Relaxed structures from a DFT study of Ta(CH3O)5 adsorbed on Al-terminated Al3Ta(110)

They can include metastable forms and reference structures, such as a clean host or a free molecule. Learned potentials proposed many of the starting structures, and made any amorphous part.

A slab (Al88C5H15O5Ta25), relaxed in rev-vdW-DF2 with the first 64 atoms held:
138
Lattice="13.8361 0 0 -3.2695 13.4442 0 0 0 27.5" pbc="T T F"
Al 2.39 0.84 6
Al 9.308 0.84 6
Al 0.252 2.521 6
Al 7.17 2.521 6
Al 5.032 4.201 6
Al 11.95 4.201 6
Al 2.893 5.882 6
Al 9.811 5.882 6
Al 0.755 7.562 6
Al 7.673 7.562 6
Al -1.383 9.243 6
Al 5.535 9.243 6
Al 3.397 10.923 6
Al 10.315 10.923 6
Al 1.259 12.604 6
Al 8.177 12.604 6
Al 0 0 7.36
Ta 6.918 0 7.36
Al 4.78 1.681 7.36
Ta 11.698 1.681 7.36
Ta 2.642 3.361 7.36
Al 9.56 3.361 7.36
Al 0.503 5.042 7.36
Ta 7.421 5.042 7.36
Ta -1.635 6.722 7.36
Al 5.283 6.722 7.36
Ta 3.145 8.403 7.36
Al 10.063 8.403 7.36
Al 1.007 10.083 7.36
Ta 7.925 10.083 7.36
Ta -1.131 11.764 7.36
Al 5.787 11.764 7.36
Al 2.39 0.84 8.72
Al 9.308 0.84 8.72
Al 0.252 2.521 8.72
Al 7.17 2.521 8.72
Al 5.032 4.201 8.72
Al 11.95 4.201 8.72
Al 2.893 5.882 8.72
Al 9.811 5.882 8.72
Al 0.755 7.562 8.72
Al 7.673 7.562 8.72
Al -1.383 9.243 8.72
Al 5.535 9.243 8.72
Al 3.397 10.923 8.72
Al 10.315 10.923 8.72
Al 1.259 12.604 8.72
Al 8.177 12.604 8.72
Ta 0 0 10.079
Al 6.918 0 10.079
Ta 4.78 1.681 10.079
Al 11.698 1.681 10.079
Al 2.642 3.361 10.079
Ta 9.56 3.361 10.079
Ta 0.503 5.042 10.079
Al 7.421 5.042 10.079
Al -1.635 6.722 10.079
Ta 5.283 6.722 10.079
Al 3.145 8.403 10.079
Ta 10.063 8.403 10.079
Ta 1.007 10.083 10.079
Al 7.925 10.083 10.079
Al -1.131 11.764 10.079
Ta 5.787 11.764 10.079
Al 2.387 0.84 11.391
Al 9.305 0.835 11.42
Al 0.247 2.518 11.411
Al 7.165 2.516 11.424
Al 5.03 4.204 11.389
Al 11.942 4.198 11.419
Al 2.894 5.886 11.41
Al 9.81 5.874 11.419
Al 0.756 7.571 11.418
Al 7.673 7.558 11.411
Al -1.376 9.246 11.419
Al 5.536 9.24 11.39
Al 3.402 10.928 11.421
Al 10.319 10.926 11.411
Al 1.262 12.609 11.424
Al 8.179 12.604 11.393
Ta 11.681 1.658 12.8
Ta 2.622 3.376 12.777
Ta 7.404 5.022 12.8
Ta -1.635 6.722 12.79
Ta 3.163 8.422 12.8
Ta 7.944 10.069 12.778
Ta -1.115 11.787 12.801
Ta 3.652 13.441 12.844
Al 4.755 1.703 12.928
Al 5.815 11.74 12.926
Al 0 0 12.982
Al 0.493 5.049 13.012
Al 5.284 6.722 12.98
Al 10.073 8.396 13.012
Al 9.516 3.308 13.063
Al 1.049 10.137 13.062
Al 2.333 0.884 14.002
Al 0.217 2.529 14.049
Al 4.977 4.249 13.997
Al 2.877 5.913 14.048
Al 7.689 7.532 14.049
Al 5.589 9.195 14.001
Al 10.349 10.916 14.05
Al 8.234 12.563 14.008
Al 9.339 0.769 14.118
Al 7.084 2.541 14.132
Al 11.933 4.195 14.054
Al 9.81 5.865 14.054
Al 0.757 7.58 14.054
Al -1.367 9.25 14.055
Al 3.476 10.904 14.117
Al 1.224 12.682 14.13
Ta 3.66 13.44 15.777
O 8.979 0.353 15.924
O 6.766 2.055 15.939
O 3.806 11.369 15.912
O 1.609 13.139 15.928
H 3.767 9.471 16.733
H 10.754 1.003 16.761
H -0.262 13.067 16.805
C 6.388 2.891 17.04
H 5.302 3.08 17.003
H 6.92 3.851 16.963
C 9.708 0.838 17.061
C 3.882 10.515 17.062
C 0.794 12.948 17.092
H 9.276 1.79 17.408
H 4.863 10.638 17.546
H 0.94 11.934 17.498
O 3.675 13.408 17.732
H 3.085 10.767 17.776
H 9.665 0.096 17.87
H 4.332 0.249 17.854
H 6.64 2.388 17.982
C 3.83 13.238 19.111
H 4.542 12.424 19.336
H 7.483 0.718 19.583
H 2.864 12.987 19.587

A slab (Al88C5H15O5Ta25), relaxed in rev-vdW-DF2 with the first 64 atoms held:
138
Lattice="13.8361 0 0 -3.2695 13.4442 0 0 0 27.5" pbc="T T F"
Al 2.39 0.84 6
Al 9.308 0.84 6
Al 0.252 2.521 6
Al 7.17 2.521 6
Al 5.032 4.201 6
Al 11.95 4.201 6
Al 2.893 5.882 6
Al 9.811 5.882 6
Al 0.755 7.562 6
Al 7.673 7.562 6
Al -1.383 9.243 6
Al 5.535 9.243 6
Al 3.397 10.923 6
Al 10.315 10.923 6
Al 1.259 12.604 6
Al 8.177 12.604 6
Al 0 0 7.36
Ta 6.918 0 7.36
Al 4.78 1.681 7.36
Ta 11.698 1.681 7.36
Ta 2.642 3.361 7.36
Al 9.56 3.361 7.36
Al 0.503 5.042 7.36
Ta 7.421 5.042 7.36
Ta -1.635 6.722 7.36
Al 5.283 6.722 7.36
Ta 3.145 8.403 7.36
Al 10.063 8.403 7.36
Al 1.007 10.083 7.36
Ta 7.925 10.083 7.36
Ta -1.131 11.764 7.36
Al 5.787 11.764 7.36
Al 2.39 0.84 8.72
Al 9.308 0.84 8.72
Al 0.252 2.521 8.72
Al 7.17 2.521 8.72
Al 5.032 4.201 8.72
Al 11.95 4.201 8.72
Al 2.893 5.882 8.72
Al 9.811 5.882 8.72
Al 0.755 7.562 8.72
Al 7.673 7.562 8.72
Al -1.383 9.243 8.72
Al 5.535 9.243 8.72
Al 3.397 10.923 8.72
Al 10.315 10.923 8.72
Al 1.259 12.604 8.72
Al 8.177 12.604 8.72
Ta 0 0 10.079
Al 6.918 0 10.079
Ta 4.78 1.681 10.079
Al 11.698 1.681 10.079
Al 2.642 3.361 10.079
Ta 9.56 3.361 10.079
Ta 0.503 5.042 10.079
Al 7.421 5.042 10.079
Al -1.635 6.722 10.079
Ta 5.283 6.722 10.079
Al 3.145 8.403 10.079
Ta 10.063 8.403 10.079
Ta 1.007 10.083 10.079
Al 7.925 10.083 10.079
Al -1.131 11.764 10.079
Ta 5.787 11.764 10.079
Al 2.398 0.843 11.419
Al 9.309 0.838 11.39
Al 0.256 2.523 11.41
Al 7.174 2.526 11.425
Al 5.035 4.207 11.42
Al 11.952 4.201 11.39
Al 2.89 5.882 11.391
Al 9.808 5.877 11.424
Al 0.751 7.56 11.411
Al 7.668 7.558 11.42
Al -1.391 9.24 11.419
Al 5.534 9.246 11.393
Al 3.398 10.928 11.411
Al 10.314 10.915 11.419
Al 1.26 12.612 11.419
Al 8.175 12.599 11.411
Ta 6.937 0.021 12.802
Ta 11.717 1.665 12.777
Ta 2.656 3.383 12.799
Ta 7.418 5.044 12.845
Ta 12.185 6.7 12.801
Ta 3.126 8.418 12.778
Ta 7.907 10.062 12.8
Ta -1.131 11.764 12.79
Al 9.586 3.341 12.924
Al 5.254 6.745 12.929
Al 0.503 5.042 12.981
Al 0.998 10.091 13.012
Al 5.786 11.763 12.981
Al -3.26 13.436 13.012
Al 4.823 1.734 13.062
Al 10.022 8.348 13.061
Al 9.363 0.794 14
Al 0.286 2.513 14.049
Al 12.008 4.16 14
Al 2.834 5.924 14.003
Al 0.721 7.571 14.049
Al 5.481 9.29 14.007
Al 3.381 10.954 14.05
Al 8.192 12.572 14.049
Al 2.406 0.846 14.054
Al 7.254 2.507 14.131
Al 4.993 4.271 14.117
Al 9.846 5.802 14.13
Al 7.597 7.583 14.119
Al -1.399 9.237 14.055
Al 10.313 10.906 14.054
Al 1.261 12.621 14.055
Ta 7.404 5.063 15.777
O 7.597 2.994 15.924
O 5.362 4.711 15.914
O 9.453 5.381 15.933
O 7.272 7.131 15.925
H 7.753 1.111 16.764
H 3.504 4.385 16.758
H 7.322 9.005 16.796
H 11.158 6.066 16.892
C 7.784 2.165 17.078
H 10.789 4.33 17.132
C 4.556 4.461 17.073
C 10.349 5.338 17.051
C 7.508 7.956 17.075
H 8.554 7.851 17.407
H 8.763 2.38 17.534
H 4.857 3.515 17.549
O 7.383 5.059 17.731
H 6.99 2.352 17.815
H 4.673 5.289 17.786
H 6.831 7.656 17.885
H 9.8 5.576 17.972
C 7.379 4.935 19.123
H 8.157 4.224 19.459
H 6.402 4.566 19.487
H 7.576 5.91 19.606

A slab (Al88C5H15O5Ta25), relaxed in rev-vdW-DF2 with the first 64 atoms held:
138
Lattice="13.8361 0 0 -3.2695 13.4442 0 0 0 27.5" pbc="T T F"
Al 2.39 0.84 6
Al 9.308 0.84 6
Al 0.252 2.521 6
Al 7.17 2.521 6
Al 5.032 4.201 6
Al 11.95 4.201 6
Al 2.893 5.882 6
Al 9.811 5.882 6
Al 0.755 7.562 6
Al 7.673 7.562 6
Al -1.383 9.243 6
Al 5.535 9.243 6
Al 3.397 10.923 6
Al 10.315 10.923 6
Al 1.259 12.604 6
Al 8.177 12.604 6
Al 0 0 7.36
Ta 6.918 0 7.36
Al 4.78 1.681 7.36
Ta 11.698 1.681 7.36
Ta 2.642 3.361 7.36
Al 9.56 3.361 7.36
Al 0.503 5.042 7.36
Ta 7.421 5.042 7.36
Ta -1.635 6.722 7.36
Al 5.283 6.722 7.36
Ta 3.145 8.403 7.36
Al 10.063 8.403 7.36
Al 1.007 10.083 7.36
Ta 7.925 10.083 7.36
Ta -1.131 11.764 7.36
Al 5.787 11.764 7.36
Al 2.39 0.84 8.72
Al 9.308 0.84 8.72
Al 0.252 2.521 8.72
Al 7.17 2.521 8.72
Al 5.032 4.201 8.72
Al 11.95 4.201 8.72
Al 2.893 5.882 8.72
Al 9.811 5.882 8.72
Al 0.755 7.562 8.72
Al 7.673 7.562 8.72
Al -1.383 9.243 8.72
Al 5.535 9.243 8.72
Al 3.397 10.923 8.72
Al 10.315 10.923 8.72
Al 1.259 12.604 8.72
Al 8.177 12.604 8.72
Ta 0 0 10.079
Al 6.918 0 10.079
Ta 4.78 1.681 10.079
Al 11.698 1.681 10.079
Al 2.642 3.361 10.079
Ta 9.56 3.361 10.079
Ta 0.503 5.042 10.079
Al 7.421 5.042 10.079
Al -1.635 6.722 10.079
Ta 5.283 6.722 10.079
Al 3.145 8.403 10.079
Ta 10.063 8.403 10.079
Ta 1.007 10.083 10.079
Al 7.925 10.083 10.079
Al -1.131 11.764 10.079
Ta 5.787 11.764 10.079
Al 2.398 0.843 11.419
Al 9.309 0.838 11.39
Al 0.256 2.523 11.41
Al 7.174 2.526 11.425
Al 5.035 4.207 11.421
Al 11.952 4.201 11.39
Al 2.89 5.882 11.391
Al 9.808 5.877 11.423
Al 0.751 7.56 11.411
Al 7.668 7.558 11.42
Al -1.391 9.24 11.419
Al 5.534 9.246 11.393
Al 3.398 10.928 11.411
Al 10.314 10.915 11.419
Al 1.26 12.612 11.419
Al 8.175 12.599 11.411
Ta 6.937 0.021 12.802
Ta 11.717 1.665 12.777
Ta 2.656 3.383 12.8
Ta 7.419 5.044 12.845
Ta 12.185 6.7 12.801
Ta 3.126 8.418 12.778
Ta 7.907 10.062 12.8
Ta -1.131 11.764 12.79
Al 9.587 3.341 12.924
Al 5.254 6.745 12.93
Al 0.503 5.042 12.981
Al 0.998 10.091 13.012
Al 5.786 11.763 12.981
Al -3.26 13.436 13.012
Al 4.823 1.734 13.062
Al 10.022 8.348 13.061
Al 9.363 0.794 14
Al 0.286 2.513 14.049
Al 12.008 4.16 14
Al 2.835 5.924 14.003
Al 0.721 7.571 14.049
Al 5.481 9.289 14.007
Al 3.381 10.954 14.05
Al 8.193 12.572 14.049
Al 2.406 0.846 14.054
Al 7.254 2.508 14.13
Al 4.993 4.271 14.119
Al 9.846 5.803 14.128
Al 7.596 7.583 14.119
Al -1.399 9.237 14.055
Al 10.313 10.906 14.054
Al 1.261 12.621 14.055
Ta 7.406 5.063 15.776
O 7.601 2.993 15.922
O 5.365 4.71 15.917
O 9.456 5.384 15.931
O 7.269 7.13 15.926
H 7.771 1.11 16.758
H 3.504 4.417 16.765
H 7.257 9 16.806
H 11.19 6.04 16.856
C 7.774 2.163 17.078
C 4.558 4.47 17.077
C 10.344 5.365 17.056
C 7.494 7.96 17.074
H 10.73 4.344 17.204
H 8.551 7.9 17.383
H 4.841 3.515 17.547
H 8.737 2.394 17.559
O 7.392 5.057 17.731
H 6.957 2.33 17.794
H 4.694 5.292 17.794
H 6.849 7.625 17.897
H 9.807 5.691 17.957
C 7.411 4.905 19.12
H 8.225 4.227 19.434
H 6.457 4.484 19.488
H 7.567 5.879 19.619

A slab (Al88C5H15O5Ta25), relaxed in rev-vdW-DF2 with the first 64 atoms held:
138
Lattice="13.8361 0 0 -3.2695 13.4442 0 0 0 27.5" pbc="T T F"
Al 2.39 0.84 6
Al 9.308 0.84 6
Al 0.252 2.521 6
Al 7.17 2.521 6
Al 5.032 4.201 6
Al 11.95 4.201 6
Al 2.893 5.882 6
Al 9.811 5.882 6
Al 0.755 7.562 6
Al 7.673 7.562 6
Al -1.383 9.243 6
Al 5.535 9.243 6
Al 3.397 10.923 6
Al 10.315 10.923 6
Al 1.259 12.604 6
Al 8.177 12.604 6
Al 0 0 7.36
Ta 6.918 0 7.36
Al 4.78 1.681 7.36
Ta 11.698 1.681 7.36
Ta 2.642 3.361 7.36
Al 9.56 3.361 7.36
Al 0.503 5.042 7.36
Ta 7.421 5.042 7.36
Ta -1.635 6.722 7.36
Al 5.283 6.722 7.36
Ta 3.145 8.403 7.36
Al 10.063 8.403 7.36
Al 1.007 10.083 7.36
Ta 7.925 10.083 7.36
Ta -1.131 11.764 7.36
Al 5.787 11.764 7.36
Al 2.39 0.84 8.72
Al 9.308 0.84 8.72
Al 0.252 2.521 8.72
Al 7.17 2.521 8.72
Al 5.032 4.201 8.72
Al 11.95 4.201 8.72
Al 2.893 5.882 8.72
Al 9.811 5.882 8.72
Al 0.755 7.562 8.72
Al 7.673 7.562 8.72
Al -1.383 9.243 8.72
Al 5.535 9.243 8.72
Al 3.397 10.923 8.72
Al 10.315 10.923 8.72
Al 1.259 12.604 8.72
Al 8.177 12.604 8.72
Ta 0 0 10.079
Al 6.918 0 10.079
Ta 4.78 1.681 10.079
Al 11.698 1.681 10.079
Al 2.642 3.361 10.079
Ta 9.56 3.361 10.079
Ta 0.503 5.042 10.079
Al 7.421 5.042 10.079
Al -1.635 6.722 10.079
Ta 5.283 6.722 10.079
Al 3.145 8.403 10.079
Ta 10.063 8.403 10.079
Ta 1.007 10.083 10.079
Al 7.925 10.083 10.079
Al -1.131 11.764 10.079
Ta 5.787 11.764 10.079
Al 2.386 0.841 11.4
Al 0.249 2.516 11.415
Al 7.18 2.521 11.436
Al 5.036 4.197 11.414
Al 11.953 4.196 11.408
Al 2.896 5.877 11.411
Al 9.811 5.886 11.402
Al 0.753 7.561 11.417
Al 7.672 7.564 11.407
Al -1.384 9.24 11.417
Al 5.537 9.243 11.39
Al 3.399 10.927 11.399
Al 10.311 10.926 11.41
Al 1.257 12.61 11.417
Al 8.171 12.613 11.4
Al 9.306 0.847 11.509
Ta 11.691 1.66 12.798
Ta 2.628 3.369 12.781
Ta 7.418 5.055 12.756
Ta 12.194 6.705 12.798
Ta 3.159 8.406 12.78
Ta 7.936 10.076 12.781
Ta -1.134 11.766 12.778
Al 9.577 3.382 12.91
Ta 3.618 13.436 12.929
Al 4.739 1.691 12.998
Al 0.504 5.042 13.012
Al 5.282 6.712 12.98
Al 10.07 8.404 13.004
Al 1.018 10.092 13.01
Al 5.804 11.748 12.955
Al -3.269 13.441 12.98
Al 2.326 0.866 14.017
Al 5.014 4.24 14.045
Al 9.799 5.881 14.039
Al 7.687 7.543 14.044
Al 5.59 9.177 13.999
Al 8.237 12.579 14.015
Al 0.228 2.519 14.052
Al 7.136 2.619 14.092
Al 11.95 4.182 14.051
Al 2.895 5.896 14.052
Al 0.756 7.564 14.058
Al -1.371 9.235 14.057
Al 3.454 10.803 14.075
Al 10.339 10.917 14.05
Al 1.135 12.592 14.112
Al 9.361 0.774 14.347
O 8.592 2.302 15.22
Ta 3.556 13.236 15.676
O 3.761 11.198 15.927
O 1.552 12.658 15.928
O 5.553 13.328 16.075
C 9.034 2.95 16.412
H 10.136 2.957 16.436
H 8.667 3.989 16.419
H 4.468 2.269 16.463
O 6.329 1.361 16.642
H 6.405 11.488 16.571
H 3.756 9.387 16.92
H 2.175 10.227 16.883
H 3.268 0.075 17.017
C 3.262 10.369 16.985
C 6.316 12.513 16.968
C 5.346 2.246 17.133
H 0.103 11.735 17.086
C 0.693 12.665 17.069
H 7.322 12.947 17.077
H 5.764 3.265 17.193
H 8.644 2.409 17.289
H 3.487 10.833 17.958
H 5.83 12.485 17.957
H 1.293 12.739 17.988
H 5.029 1.935 18.143
